Relaxed surfaces of SnCsCuSe3 (Cmcm)

Miller indices refer to the conventional cell with roughly a = 4.0 Å, b = 15.7 Å, c = 10.3 Å. A slab's termination, or an adsorbate's site, needn't be the most stable one. Unless it was free, the lattice is the bulk crystal's, which may come from another functional.

A (112) slab (8 Cs, 8 Cu, 24 Se and 8 Sn atoms), relaxed in r2SCAN+rVV10 with the first 18 atoms held:
48
Lattice="8.0824 0 0 1.8829 13.1771 0 0 0 29.0599" pbc="T T F"
Cs 2.092 1.701 12.241
Cu 5.923 7.877 12.829
Sn 6.2 4.476 12.981
Sn 7.141 11.065 12.981
Cu 6.476 1.075 13.133
Cs 2.225 7.251 13.721
Se 4.871 9.803 13.861
Se 4.555 0.195 14.387
Se 3.93 4.077 14.467
Se 7.528 2.7 14.593
Se 6.903 6.582 14.673
Se 8.469 10.151 15.199
Cs 3.033 12.703 15.339
Cu 4.982 5.702 15.927
Sn 5.258 2.301 16.079
Sn 6.2 8.889 16.079
Cu 7.417 12.077 16.231
Cs 1.283 5.075 16.819
Se 6.379 4.307 7.875
Se 7.148 8.112 8.235
Se 0.119 0.731 8.575
Cs 2.692 4.019 8.646
Cu 6.741 2.499 9.308
Sn 6.747 6.045 9.637
Cu 7.024 9.788 9.762
Cs 3.267 9.662 10.2
Se 6.281 11.946 10.292
Sn 6.572 0.14 10.352
Se 5.384 2.426 11.307
Se 4.771 6.299 11.336
Se 8.421 5.043 11.362
Se 7.866 8.892 11.752
Se 9.639 12.261 12.326
Se 3.702 7.693 16.734
Se 5.475 11.062 17.308
Se 6.687 0.478 17.724
Se 3.037 1.734 17.698
Se 6.073 4.351 17.753
Sn 4.886 6.637 18.708
Se 7.06 8.008 18.768
Cs 1.991 10.292 18.86
Cu 6.316 10.166 19.298
Sn 4.711 0.731 19.423
Cu 4.717 4.277 19.752
Cs 0.683 2.758 20.414
Se 3.256 6.046 20.485
Se 6.193 11.842 20.824
Se 5.079 2.47 21.185

A (152) slab (10 Cs, 10 Cu, 30 Se and 10 Sn atoms), relaxed in r2SCAN+rVV10:
60
Lattice="12.5154 0 0 6.0798 11.8413 0 0 0 26.4848" pbc="T T F"
Se 5.28 9.877 7.915
Cs 8.93 8.452 8.107
Se 10.431 4.619 8.159
Se 12.859 1.803 8.269
Se 13.406 11.455 8.475
Se 15.131 5.343 8.735
Cs 4.033 1.874 8.859
Sn 12.873 4.213 8.979
Cu 10.626 2.446 9.135
Sn 15.815 10.66 9.094
Se 12.154 7.9 9.251
Cu 14.409 7.362 9.563
Cs 5.652 7.053 10.273
Se 6.861 3.145 10.539
Cu 7.377 0.632 10.669
Se 9.95 0.861 10.671
Sn 12.489 9.933 10.817
Sn 9.422 3.958 10.924
Se 9.884 10.598 10.947
Se 15.194 9.06 11.037
Se 9.142 6.564 11.268
Cu 11.608 6.718 11.297
Cs 0.864 0.588 11.529
Se 12.189 4.348 11.5
Cs 15.182 5.887 12.573
Se 6.769 0.249 12.947
Se 3.733 2.398 12.949
Se 12.209 8.325 13.032
Cu 10.4 11.784 12.982
Sn 6.436 2.892 13.242
Sn 9.475 8.813 13.242
Se 9.138 3.386 13.536
Se 6.102 5.535 13.538
Cu 8.551 5.841 13.503
Se 6.742 9.301 13.453
Cs 16.285 11.738 13.912
Se 13.197 1.436 14.985
Cs 12.007 5.196 14.956
Cu 7.343 10.907 15.188
Se 9.809 11.061 15.217
Se 16.273 8.565 15.448
Se 9.067 7.027 15.538
Sn 3.449 1.826 15.56
Sn 6.462 7.693 15.668
Se 2.922 4.923 15.814
Cu 5.494 5.152 15.816
Se 6.01 2.639 15.946
Cs 13.299 10.573 16.212
Cu 17.058 10.264 16.922
Se 6.797 9.725 17.234
Cu 2.246 3.338 17.35
Sn 15.651 6.966 17.391
Sn 12.513 1.571 17.506
Cs 8.838 3.91 17.626
Se 10.256 0.441 17.749
Se 5.545 6.17 18.01
Se 12.528 3.981 18.216
Se 2.44 1.165 18.326
Cs 10.021 9.174 18.378
Se 13.671 7.748 18.57

A (011) slab (6 Cs, 6 Cu, 18 Se and 6 Sn atoms), relaxed in r2SCAN+rVV10:
36
Lattice="3.9011 0 0 0 19.0366 0 0 0 30.583" pbc="T T F"
Cu 0 4.464 8.422
Se 1.951 5.709 8.727
Se 0 2.271 9.38
Se 1.951 11.233 10.255
Sn 1.951 3.771 10.578
Cs 0 8.083 10.704
Sn 0 12.951 11.092
Se 1.951 14.794 11.124
Cs 0 17.915 11.094
Se 0 4.698 12.263
Cu 1.951 10.809 12.677
Se 1.951 1.293 12.771
Cu 0 2.565 13.397
Se 0 12.125 13.556
Se 1.951 8.657 13.755
Se 0 17.544 14.738
Cs 1.951 14.565 15.225
Sn 1.951 0.354 15.292
Sn 0 9.872 15.292
Cs 1.951 5.179 15.358
Se 0 2.2 15.845
Se 1.951 11.087 16.828
Se 0 7.62 17.027
Cu 0 17.179 17.186
Se 1.951 18.451 17.812
Cu 1.951 8.935 17.906
Se 0 15.046 18.32
Cs 0 1.829 19.489
Se 1.951 4.95 19.459
Sn 0 6.793 19.491
Cs 0 11.661 19.879
Sn 1.951 15.973 20.005
Se 1.951 8.511 20.328
Se 0 17.473 21.203
Se 1.951 14.035 21.856
Cu 0 15.28 22.161

A (112) slab (8 Cs, 8 Cu, 24 Se and 8 Sn atoms), relaxed in r2SCAN+rVV10 with the first 20 atoms held:
48
Lattice="8.0824 0 0 1.8829 13.1771 0 0 0 30.3916" pbc="T T F"
Se 0.387 1.325 12.766
Cs 3.033 3.877 12.906
Cu 6.864 10.052 13.494
Sn 6.2 0.063 13.647
Sn 7.141 6.651 13.647
Cu 7.417 3.25 13.799
Cs 3.166 9.426 14.387
Se 5.813 11.978 14.527
Se 5.496 2.37 15.053
Se 4.871 6.252 15.133
Se 8.469 4.875 15.259
Se 7.844 8.757 15.339
Se 9.41 12.327 15.865
Cs 2.092 1.701 16.005
Cu 5.923 7.877 16.593
Sn 6.2 4.476 16.745
Sn 7.141 11.065 16.745
Cu 6.476 1.075 16.897
Cs 2.225 7.251 17.485
Se 4.871 9.803 17.625
Cs 3.285 1.417 7.955
Se 1.99 12.941 8.734
Se 7.109 10.223 8.815
Se 0.718 3.63 9.28
Cu 8.184 12.033 9.992
Sn 7.652 1.624 10.315
Cu 8.325 5.244 10.81
Sn 7.668 9.108 10.937
Se 5.204 0.972 10.96
Cs 4.347 11.649 11.072
Se 1.152 7.195 11.72
Se 6.443 4.68 12.097
Se 5.556 8.424 12.188
Se 8.927 11.038 12.233
Se 4.413 0.089 18.158
Se 7.784 2.703 18.204
Se 6.897 6.447 18.294
Se 4.106 3.933 18.672
Cs 2.794 12.655 19.32
Se 8.137 10.155 19.432
Sn 5.672 2.019 19.455
Cu 5.016 5.884 19.581
Sn 5.688 9.503 20.077
Cu 7.039 12.271 20.4
Se 4.541 7.497 21.111
Se 6.231 0.905 21.576
Se 5.151 11.363 21.657
Cs 1.973 9.71 22.437

A (112) slab (12 Cs, 12 Cu, 36 Se and 12 Sn atoms), relaxed in r2SCAN+rVV10 with the first 20 atoms held:
72
Lattice="8.0824 0 0 1.8829 13.1771 0 0 0 36.5884" pbc="T T F"
Se 9.41 12.327 15.865
Cs 2.092 1.701 16.005
Cu 5.923 7.877 16.593
Sn 6.2 4.476 16.745
Sn 7.141 11.065 16.745
Cu 6.476 1.075 16.897
Cs 2.225 7.251 17.485
Se 4.871 9.803 17.625
Se 4.555 0.195 18.151
Se 3.93 4.077 18.231
Se 7.528 2.7 18.357
Se 6.903 6.582 18.437
Se 8.469 10.151 18.963
Cs 3.033 12.703 19.103
Cu 4.982 5.702 19.691
Sn 5.258 2.301 19.843
Sn 6.2 8.889 19.843
Cu 7.417 12.077 19.995
Cs 1.283 5.075 20.584
Se 3.93 7.627 20.724
Cs 3.366 1.618 8.108
Se 7.402 9.853 8.73
Se 2.061 12.967 8.739
Se 0.608 3.618 9.278
Cu 8.816 11.389 9.834
Sn 7.669 1.583 10.402
Cu 8.307 5.237 10.838
Sn 7.705 8.961 10.997
Cs 4.548 11.638 10.976
Se 5.217 1.227 11.177
Se 1.149 7.121 11.883
Se 6.437 4.674 12.13
Se 5.517 8.403 12.209
Se 8.966 11.058 12.231
Cs 3.064 4.055 12.629
Se 0.596 1.277 12.781
Cu 6.957 10.064 13.365
Sn 6.236 0.112 13.601
Cu 7.496 3.23 13.693
Sn 6.995 6.602 13.776
Se 5.87 11.98 14.406
Cs 3.143 9.52 14.47
Se 5.537 2.337 15.009
Se 4.765 6.231 15.235
Se 8.484 4.86 15.264
Se 7.839 8.752 15.284
Se 2.974 1.917 21.324
Se 5.502 11.202 21.304
Se 6.692 0.546 21.353
Se 5.92 4.44 21.579
Cs 2.115 10.434 22.119
Se 7.47 7.973 22.183
Sn 4.462 0.174 22.812
Cu 3.961 3.546 22.895
Sn 5.222 6.664 22.988
Cu 6.383 9.89 23.224
Se 2.78 5.5 23.807
Cs 8.394 2.721 23.959
Se 4.374 8.896 24.357
Se 7.824 11.551 24.38
Se 5.021 2.103 24.458
Se 4.109 12.833 24.706
Se 6.24 5.549 25.411
Cs 8.792 8.316 25.612
Sn 5.635 10.993 25.591
Cu 3.15 1.54 25.751
Sn 3.788 5.194 26.187
Cu 4.524 8.565 26.754
Se 2.767 3.159 27.311
Se 3.198 6.987 27.849
Se 5.938 10.101 27.858
Cs 8.091 5.159 28.48

A (133) slab (10 Cs, 10 Cu, 30 Se and 10 Sn atoms), relaxed in r2SCAN+rVV10 with the first 26 atoms held:
60
Lattice="9.7858 0 0 -2.7877 14.2933 0 0 0 30.109" pbc="T T F"
Se 6.872 4.335 12.482
Se 7.134 8.236 12.908
Se 7.772 0.661 13.401
Se -0.319 13.562 13.396
Sn 2.333 14.258 13.399
Se 0.319 5.986 13.889
Cu 6.904 2.723 14.336
Se 0.581 9.887 14.316
Cs 4.17 9.727 14.5
Sn 7.453 6.085 14.578
Cs 0.95 2.444 14.657
Se 4.54 2.283 14.841
Cu -1.784 9.448 14.821
Se 4.801 6.184 15.268
Se 7.134 11.51 15.756
Sn 0 12.206 15.758
Se 2.652 12.902 15.761
Se 7.772 3.934 16.248
Cu 4.571 0.671 16.695
Se 8.034 7.835 16.675
Sn 5.12 4.033 16.938
Cs 1.838 7.675 16.859
Cs 8.403 0.392 17.016
Se 2.207 0.231 17.201
Cu 5.67 7.396 17.18
Se 2.468 4.132 17.627
Se 2.379 11.737 8.223
Se 5.525 13.842 9.307
Cs -0.58 14.005 9.365
Cu 3.265 13.244 9.886
Sn 1.756 10.398 10.179
Se -0.754 10.316 10.625
Se 5.22 1.144 10.816
Se 0.156 2.911 10.794
Sn 7.879 1.404 10.918
Se 2.216 8.007 11.02
Cs 3.451 4.598 11.97
Se 2.949 11.928 12.022
Cs 6.459 11.925 12.207
Cu -0.553 4.493 12.291
Sn -0.072 8.244 12.401
Cu 0.51 11.507 12.396
Se 4.621 9.54 17.946
Sn 7.321 10.213 18.168
Se 0.221 10.956 18.306
Se 5.662 1.899 18.568
Se 5.606 5.685 18.899
Sn 3.139 1.851 18.987
Cu 3.282 5.665 19.234
Cu -0.655 13.048 19.278
Cs -0.764 5.571 19.421
Cs 3.105 12.741 19.525
Se 6.84 12.39 19.614
Sn 4.412 8.803 20.439
Se 2.414 7.242 20.644
Se 7.018 8.686 20.667
Se 2.712 0.375 20.96
Cu 6.052 10.996 21.248
Cs 0.292 10.259 21.837
Se 3.984 10.561 22.217

A (133) slab (16 Cs, 16 Cu, 48 Se and 16 Sn atoms), relaxed in r2SCAN+rVV10 with the first 25 atoms held:
96
Lattice="9.7858 0 0 -2.7877 14.2933 0 0 0 37.1867" pbc="T T F"
Se 7.772 3.934 16.248
Cu 4.571 0.671 16.695
Se 8.034 7.835 16.675
Sn 5.12 4.033 16.938
Cs 1.838 7.675 16.859
Cs 8.403 0.392 17.016
Se 2.207 0.231 17.201
Cu 5.67 7.396 17.18
Se 2.468 4.132 17.627
Se 4.801 9.458 18.115
Sn 7.453 10.154 18.117
Se 0.319 10.85 18.12
Se 5.44 1.882 18.608
Se 5.701 5.783 19.034
Cu -0.549 12.912 19.055
Cs -0.495 5.623 19.218
Sn 2.788 1.981 19.297
Cs 3.283 12.633 19.375
Cu 3.337 5.344 19.539
Se 6.872 12.473 19.56
Se 0.136 2.08 19.986
Se 2.468 7.406 20.474
Sn 5.12 8.102 20.477
Se 7.772 8.798 20.479
Se 0.319 14.123 20.967
Se 2.465 11.718 8.248
Se 5.731 13.685 9.389
Cs -0.409 14.008 9.394
Cu 3.438 13.175 9.908
Sn 1.847 10.387 10.209
Se -0.686 10.272 10.612
Se 5.459 1.15 10.836
Se 0.24 2.853 10.775
Sn 8.1 1.215 11.035
Se 2.257 8.021 11.105
Cs 3.489 4.604 11.928
Se 3.035 11.923 12.057
Cu -0.534 4.459 12.195
Cs 6.545 11.825 12.27
Sn -0.074 8.289 12.432
Cu 0.602 11.494 12.367
Se 6.93 4.421 12.574
Se 7.115 8.242 12.923
Se -0.234 13.603 13.22
Sn 5.18 -0.001 13.37
Se 7.926 0.555 13.557
Se 0.31 6.004 13.742
Cu 7.016 2.714 14.24
Se 0.632 9.902 14.34
Cs 4.186 9.645 14.496
Cs 1.063 2.459 14.596
Sn 7.352 6.059 14.563
Se 4.604 2.25 14.761
Cu -1.784 9.467 14.845
Se 4.738 6.178 15.284
Se 2.656 12.924 15.724
Se 7.09 11.498 15.765
Sn -0.034 12.296 15.755
Cu 6.907 10.869 21.416
Cs 6.849 3.507 21.548
Se 3.29 3.55 21.531
Sn -2.317 14.275 21.58
Cs 0.963 10.575 21.767
Se 4.498 10.48 22.012
Cu 0.937 2.767 22.159
Se 7.65 0.026 22.314
Se 0.09 5.097 22.802
Sn 2.711 5.87 22.785
Se 5.326 6.704 22.838
Se -1.834 12.149 23.311
Cu 4.406 8.752 23.815
Sn 5.42 12.136 23.883
Cs -1.429 8.265 24.022
Cs 4.366 1.241 24.129
Se 2.052 8.142 24.129
Se 0.753 1.613 24.239
Cu 8.125 1.156 24.411
Se 7.248 3.315 25.068
Sn 0.227 3.996 25.284
Se 2.924 4.707 25.286
Se 5.638 9.948 25.584
Se 1.587 11.56 25.703
Se 5.049 13.614 25.944
Sn 3.128 9.617 26.146
Cu 2.096 6.793 26.3
Cs 5.89 6.444 26.517
Cu 2.815 13.323 26.568
Se -0.181 6.127 26.769
Cs -1.29 13.463 26.951
Sn 7.039 2.509 27.548
Se 5.057 0.92 27.792
Se -0.153 2.443 27.855
Se 3.018 8.09 28.097
Cu 8.709 4.732 28.368
Cs 2.917 4.169 28.846
Se 6.598 4.325 29.264

A (132) slab (8 Cs, 8 Cu, 24 Se and 8 Sn atoms), relaxed in r2SCAN+rVV10 with the first 24 atoms held:
48
Lattice="9.7858 0 0 4.6654 12.4666 0 0 0 28.5886" pbc="T T F"
Se 10.367 11.445 11.964
Cs 13.956 11.322 12.176
Se 10.105 7.533 12.284
Cu 8.002 11.109 12.544
Se 7.772 2.212 12.813
Sn 5.12 1.528 12.942
Sn 7.453 7.761 12.942
Se 2.468 0.844 13.071
Cu 6.904 4.414 13.34
Se 4.801 7.989 13.6
Cs 10.736 4.2 13.708
Se 4.54 4.078 13.919
Se 8.034 9.876 14.669
Cs 11.623 9.754 14.881
Se 7.772 5.965 14.989
Cu 5.67 9.54 15.248
Se 5.44 0.644 15.518
Sn 5.12 6.193 15.647
Sn 7.453 12.426 15.647
Se 4.801 11.742 15.776
Cu 4.571 2.845 16.045
Se 2.468 6.42 16.305
Cs 8.403 2.632 16.413
Se 2.207 2.509 16.624
Se 10.287 10.258 8.387
Se 8.52 0.249 9.019
Cs 2.409 0.437 9.109
Cu 10.9 12.241 9.665
Se 10.037 3.883 9.85
Se 5.393 2.17 10.019
Sn 8.01 2.368 10.231
Sn 9.466 9.447 10.556
Cs 3.556 5.655 10.687
Se 6.945 9.59 10.89
Cu 9.295 5.721 10.977
Se 6.972 5.792 11.31
Se 5.601 8.162 17.279
Cu 3.279 8.233 17.612
Se 5.629 4.364 17.699
Cs 9.017 8.299 17.902
Sn 3.107 4.506 18.032
Sn 4.564 11.586 18.357
Se 7.181 11.783 18.569
Se 12.322 10.071 18.739
Cu 1.673 1.712 18.924
Cs 5.499 1.05 19.48
Se 9.174 1.238 19.57
Se 2.287 3.696 20.202

A (113) slab (8 Cs, 8 Cu, 24 Se and 8 Sn atoms), relaxed in r2SCAN+rVV10 with the first 19 atoms held:
48
Lattice="8.0824 0 0 2.8243 15.6619 0 0 0 27.5128" pbc="T T F"
Sn 9.024 10.171 12.026
Cu 8.747 13.535 12.55
Se 7.379 5.696 12.557
Se 1.328 2.379 12.716
Sn 7.141 0.968 13.329
Se 2.269 8.112 13.255
Cs 5.049 12.745 13.301
Cs 3.975 4.853 13.358
Se 6.754 9.486 13.404
Se 7.696 15.219 13.943
Cu 8.359 4.062 14.109
Se 9.727 11.901 14.102
Sn 8.082 7.426 14.633
Se 6.438 2.951 15.164
Cu 7.806 10.79 15.157
Se 3.211 15.296 15.323
Se 1.328 5.366 15.862
Cs 4.108 10 15.907
Sn 9.024 13.885 15.936
Se 9.425 14.741 8.097
Se 6.658 2.917 9.613
Cu 7.188 0.699 9.72
Sn 9.752 13.103 9.933
Se 2.463 5.123 10.025
Se 8.598 8.591 10.042
Cs 3.562 0.382 10.181
Cs 4.986 8.082 10.311
Se 3.199 11.213 10.533
Sn 8.514 3.983 10.91
Se 7.517 12.306 10.877
Cu 1.459 6.87 11.309
Se 2.829 14.971 11.473
Cs 3.042 1.944 16.231
Se 5.872 6.724 16.219
Se 6.506 12.472 16.427
Se 8.854 9.023 16.645
Cu 7.138 1.295 16.717
Sn 7.503 5.229 17.619
Se 8.382 15.629 18.033
Cu 6.93 8.274 18.103
Sn 7.474 10.83 18.125
Se 7.124 2.886 18.433
Cu 9.015 13.573 18.66
Cs 3.212 7.076 18.93
Cs 4.457 13.819 18.935
Se 5.481 9.887 19.303
Se 9.536 11.527 19.403
Se 7.767 6.612 19.663
